Relaxed structures from a DFT study of these cases:
- an inhibitor layer of ethanol (bound by EtOH + OH* → C2H5O* + H2O) on amorphous Al2O3 with 7.2 OH per nm²
- a full inhibitor layer of ethanol (bound by EtOH + OH* → C2H5O* + H2O) on amorphous Al2O3 with 7.2 OH per nm²

They can include metastable forms and reference structures, such as a clean host or a free molecule. Learned potentials proposed many of the starting structures, and made any amorphous part.

A slab (Al36H14O61), relaxed in r2SCAN+rVV10 with the first 52 atoms held:
111
Lattice="10.3634 0 0 -0.0736 10.699 0 0 0 30" pbc="T T F"
H 0.559 4.656 6
H 9.607 0.713 6.199
H 5.632 10.403 6.731
O 0.467 5.129 6.829
O 9.748 10.666 6.761
H 9.216 6.821 7.071
O 5.081 10.394 7.52
H 5.85 3.325 7.611
H 1.074 0.032 7.696
O 8.667 6.339 7.703
O 9.895 2.857 7.856
O 7.309 9.059 7.923
O 7.394 1.112 8.008
O 5.21 2.731 8.013
O 2.407 3.369 8.13
Al 9.449 4.684 8.081
Al 1.776 5.05 8.104
O 2.843 6.349 8.106
Al 8.641 10.293 8.097
O 1.708 0.529 8.281
Al 1.059 2.227 8.485
Al 5.694 1.061 8.626
O 7.882 4.029 8.639
O 9.609 8.793 8.656
Al 8.473 2.212 8.85
Al 5.698 9.097 8.78
Al 8.071 7.672 8.858
O 3.776 9.044 9.201
Al 3.864 3.176 9.336
O 0.419 4.942 9.326
O 9.387 0.712 9.424
Al 3.141 7.388 9.432
O 4.031 1.361 9.509
O 6.329 7.542 9.528
Al 2.936 10.63 9.5
O 5.972 10.427 9.972
Al 6.879 4.149 10.114
O 0.801 2.328 10.245
O 5.134 4.168 10.174
Al 10.305 8.272 10.16
O 1.593 7.613 10.329
O 9.011 7.104 10.36
O 7.605 2.534 10.503
O 2.728 4.054 10.619
Al 0.226 0.58 10.739
O 4.096 6.629 10.674
Al 0.954 4.024 10.781
O 1.936 10.629 10.955
O 7.274 5.504 11.122
Al 5.875 6.843 11.183
O 9.971 9.604 11.252
Al 4.009 4.947 11.604
Al 5.886 10.123 11.642
Al 8.892 5.933 11.7
O 10.055 4.546 11.953
Al 8.014 1.818 12.089
Al 1.988 7.267 12.083
O 9.744 1.33 12.21
O 6.371 8.45 12.192
O 4.387 10.534 12.501
O 6.889 0.553 12.577
O 2.476 5.65 12.569
O 5.235 5.972 12.621
O 0.267 7.422 12.663
Al 2.551 10.397 12.689
O 4.512 3.57 12.772
Al 10.094 9.123 12.897
O 2.733 8.533 13.063
O 7.63 3.124 13.179
O 2.306 1.428 13.322
O 8.612 5.926 13.511
O 0.877 10.225 13.533
Al 0.396 1.205 13.711
Al 3.491 2.587 13.832
Al 6.011 3.333 13.784
Al 9.672 4.359 13.809
Al 7.062 8.506 13.872
Al 5.342 0.233 14.045
O 8.813 8.617 13.961
O 0.302 2.913 14.345
Al 2.266 5.354 14.312
Al 5.129 6.14 14.325
O 5.069 1.911 14.497
O 0.547 5.51 14.533
Al 9.957 7.037 14.459
H 1.249 3.25 14.659
O 2.619 3.736 14.799
O 6.489 7.145 14.806
O 6.618 9.99 14.787
O 9.393 0.921 14.919
O 6.045 4.715 14.918
O 3.492 6.566 14.88
Al 2.846 8.333 14.933
O 3.881 9.988 14.907
Al 7.641 5.626 15.094
O 0.981 8.041 15.173
O 8.655 4.135 15.341
Al 8.042 10.652 15.655
Al 9.171 2.511 15.863
O 8.854 6.737 15.942
H 3.886 10.058 15.879
H 0.843 8.349 16.078
H 8.569 7.582 16.348
O 7.608 1.56 16.364
O 3 8.611 16.692
O 8.485 9.417 16.792
H 7.015 1.762 17.087
O 10.116 2.463 17.292
H 3.065 7.866 17.287
H 0.338 3.18 17.527
H 8.992 9.669 17.565

A slab (Al36C12H38O61), relaxed in r2SCAN+rVV10 with the first 52 atoms held:
147
Lattice="10.3634 0 0 -0.0736 10.699 0 0 0 30" pbc="T T F"
H 0.559 4.656 6
H 9.607 0.713 6.199
H 5.632 10.403 6.731
O 0.467 5.129 6.829
O 9.748 10.666 6.761
H 9.216 6.821 7.071
O 5.081 10.394 7.52
H 5.85 3.325 7.611
H 1.074 0.032 7.696
O 8.667 6.339 7.703
O 9.895 2.857 7.856
O 7.309 9.059 7.923
O 7.394 1.112 8.008
O 5.21 2.731 8.013
O 2.407 3.369 8.13
Al 9.449 4.684 8.081
Al 1.776 5.05 8.104
O 2.843 6.349 8.106
Al 8.641 10.293 8.097
O 1.708 0.529 8.281
Al 1.059 2.227 8.485
Al 5.694 1.061 8.626
O 7.882 4.029 8.639
O 9.609 8.793 8.656
Al 8.473 2.212 8.85
Al 5.698 9.097 8.78
Al 8.071 7.672 8.858
O 3.776 9.044 9.201
Al 3.864 3.176 9.336
O 0.419 4.942 9.326
O 9.387 0.712 9.424
Al 3.141 7.388 9.432
O 4.031 1.361 9.509
O 6.329 7.542 9.528
Al 2.936 10.63 9.5
O 5.972 10.427 9.972
Al 6.879 4.149 10.114
O 0.801 2.328 10.245
O 5.134 4.168 10.174
Al 10.305 8.272 10.16
O 1.593 7.613 10.329
O 9.011 7.104 10.36
O 7.605 2.534 10.503
O 2.728 4.054 10.619
Al 0.226 0.58 10.739
O 4.096 6.629 10.674
Al 0.954 4.024 10.781
O 1.936 10.629 10.955
O 7.274 5.504 11.122
Al 5.875 6.843 11.183
O 9.971 9.604 11.252
Al 4.009 4.947 11.604
Al 5.877 10.11 11.638
Al 8.894 5.924 11.7
O 10.088 4.573 11.964
Al 7.997 1.814 12.095
Al 2.004 7.278 12.084
O 9.713 1.302 12.2
O 6.37 8.455 12.212
O 4.381 10.562 12.482
O 6.865 0.539 12.6
O 2.491 5.643 12.594
O 5.237 5.963 12.613
O 0.309 7.453 12.693
Al 2.548 10.424 12.694
O 4.478 3.579 12.755
Al 10.107 9.157 12.908
O 7.561 3.122 13.147
O 2.752 8.55 13.055
O 2.282 1.482 13.305
O 8.654 5.956 13.503
O 0.894 10.263 13.535
Al 0.349 1.246 13.73
Al 3.503 2.567 13.782
Al 5.985 3.366 13.772
Al 9.755 4.375 13.85
Al 7.093 8.542 13.9
Al 5.384 0.262 14.005
O 8.839 8.613 13.968
Al 2.292 5.42 14.332
Al 5.139 6.184 14.309
O 0.155 2.885 14.354
O 5.053 1.927 14.484
Al 9.976 7.074 14.459
O 0.598 5.538 14.593
O 6.512 7.156 14.786
O 6.599 10.004 14.832
O 2.923 3.844 14.93
O 6.014 4.74 14.906
O 3.516 6.63 14.867
Al 2.838 8.383 14.921
O 3.836 10.061 14.859
O 9.384 0.827 14.958
Al 7.639 5.635 15.042
O 1.003 8.075 15.199
O 8.618 4.177 15.321
Al 9.223 2.537 15.717
Al 8.043 0.037 15.756
H 3.704 10.272 15.796
O 8.873 6.725 15.913
H 0.917 8.277 16.142
O 7.569 1.718 16.283
C 2.72 3.433 16.33
H 3.295 2.509 16.462
H 1.661 3.219 16.477
H 6.013 2.996 16.692
O 2.942 8.584 16.7
H 4.985 8.851 17.009
H 5.178 0.68 17.059
H 4.27 4.737 17.083
O 8.345 9.696 17.071
C 6.631 2.261 17.215
O 10.146 2.611 17.194
H 2.635 5.419 17.191
H 9.84 5.413 17.19
C 9.269 6.348 17.234
C 3.221 4.499 17.271
H 4.336 7.298 17.523
C 4.1 8.374 17.47
H 10.275 9.119 17.528
H 9.908 7.134 17.645
H 10.051 0.134 17.686
H 7.406 5.364 17.71
C 5.767 1.184 17.829
C 9.513 9.85 17.843
H 7.185 2.791 17.995
C 8.025 6.193 18.082
H 7.44 7.114 18.056
H 6.369 0.428 18.337
H 3.126 4.137 18.296
H 5.072 1.621 18.549
C 9.766 2.591 18.536
H 9.028 1.796 18.731
H 9.28 3.54 18.821
H 3.668 9.981 18.841
C 3.914 8.918 18.873
H 8.279 5.957 19.118
H 1.115 1.439 19.155
H 1.315 3.19 19.329
C 9.223 9.635 19.315
C 0.607 2.366 19.433
H 3.096 8.399 19.377
H 8.8 8.642 19.481
H 4.825 8.793 19.463
H 8.502 10.371 19.677
H 10.137 9.728 19.907
H 0.309 2.298 20.482

A slab (Al36C10H34O61), relaxed in r2SCAN+rVV10 with the first 52 atoms held:
141
Lattice="10.3634 0 0 -0.0736 10.699 0 0 0 30" pbc="T T F"
H 0.559 4.656 6
H 9.607 0.713 6.199
H 5.632 10.403 6.731
O 0.467 5.129 6.829
O 9.748 10.666 6.761
H 9.216 6.821 7.071
O 5.081 10.394 7.52
H 5.85 3.325 7.611
H 1.074 0.032 7.696
O 8.667 6.339 7.703
O 9.895 2.857 7.856
O 7.309 9.059 7.923
O 7.394 1.112 8.008
O 5.21 2.731 8.013
O 2.407 3.369 8.13
Al 9.449 4.684 8.081
Al 1.776 5.05 8.104
O 2.843 6.349 8.106
Al 8.641 10.293 8.097
O 1.708 0.529 8.281
Al 1.059 2.227 8.485
Al 5.694 1.061 8.626
O 7.882 4.029 8.639
O 9.609 8.793 8.656
Al 8.473 2.212 8.85
Al 5.698 9.097 8.78
Al 8.071 7.672 8.858
O 3.776 9.044 9.201
Al 3.864 3.176 9.336
O 0.419 4.942 9.326
O 9.387 0.712 9.424
Al 3.141 7.388 9.432
O 4.031 1.361 9.509
O 6.329 7.542 9.528
Al 2.936 10.63 9.5
O 5.972 10.427 9.972
Al 6.879 4.149 10.114
O 0.801 2.328 10.245
O 5.134 4.168 10.174
Al 10.305 8.272 10.16
O 1.593 7.613 10.329
O 9.011 7.104 10.36
O 7.605 2.534 10.503
O 2.728 4.054 10.619
Al 0.226 0.58 10.739
O 4.096 6.629 10.674
Al 0.954 4.024 10.781
O 1.936 10.629 10.955
O 7.274 5.504 11.122
Al 5.875 6.843 11.183
O 9.971 9.604 11.252
Al 4.009 4.947 11.604
Al 5.876 10.12 11.636
Al 8.894 5.922 11.704
O 10.08 4.564 11.959
Al 8.003 1.82 12.096
Al 2.001 7.273 12.084
O 9.718 1.301 12.201
O 6.359 8.457 12.2
O 4.382 10.569 12.482
O 6.863 0.553 12.593
O 2.491 5.642 12.599
O 5.24 5.966 12.619
O 0.301 7.448 12.685
Al 2.553 10.424 12.691
O 4.49 3.582 12.764
Al 10.11 9.155 12.904
O 2.753 8.549 13.048
O 7.582 3.125 13.165
O 2.293 1.483 13.314
O 8.641 5.932 13.512
O 0.903 10.258 13.528
Al 0.363 1.242 13.726
Al 3.511 2.574 13.794
Al 5.999 3.376 13.784
Al 9.73 4.354 13.849
Al 7.078 8.537 13.876
O 8.825 8.617 13.942
Al 5.384 0.27 14.005
Al 2.277 5.425 14.34
Al 5.144 6.181 14.318
O 0.158 2.877 14.352
O 5.066 1.936 14.498
Al 9.963 7.06 14.451
O 0.575 5.533 14.569
O 6.507 7.168 14.799
O 6.603 10.008 14.808
O 2.92 3.854 14.937
O 6.028 4.745 14.928
O 3.515 6.633 14.868
Al 2.834 8.385 14.911
O 3.841 10.061 14.857
O 9.415 0.803 14.959
Al 7.66 5.636 15.092
O 0.999 8.063 15.189
O 8.637 4.166 15.366
Al 8.011 10.673 15.721
Al 9.281 2.518 15.753
H 3.707 10.267 15.795
O 8.855 6.779 15.937
H 0.946 8.172 16.15
H 8.504 7.633 16.275
O 7.677 1.618 16.397
H 2.001 2.685 16.395
C 2.765 3.463 16.35
H 3.739 3.073 16.658
O 2.919 8.596 16.691
O 8.342 9.376 16.835
H 6.264 3.01 16.915
H 1.343 4.974 16.921
H 5.121 0.818 16.983
H 3.055 5.459 17.143
H 4.949 8.851 17.071
O 10.286 2.547 17.168
C 2.343 4.634 17.201
C 6.769 2.149 17.364
H 4.29 7.282 17.511
C 4.052 8.359 17.487
H 9.961 8.442 17.694
H 10.063 10.202 17.654
C 5.765 1.113 17.814
C 9.373 9.365 17.809
H 6.261 0.22 18.2
H 7.35 2.512 18.218
H 2.284 4.31 18.24
H 1.376 0.703 18.411
C 10.134 2.152 18.494
H 9.32 1.418 18.606
H 5.127 1.518 18.603
C 3.815 8.851 18.902
H 3.597 9.922 18.901
C 1.054 1.538 19.037
H 1.86 2.275 19.05
H 9.857 3.015 19.123
C 8.801 9.39 19.212
H 2.959 8.336 19.342
H 8.131 8.54 19.359
H 8.233 10.306 19.387
H 4.69 8.676 19.532
H 9.6 9.336 19.955
H 0.914 1.172 20.057
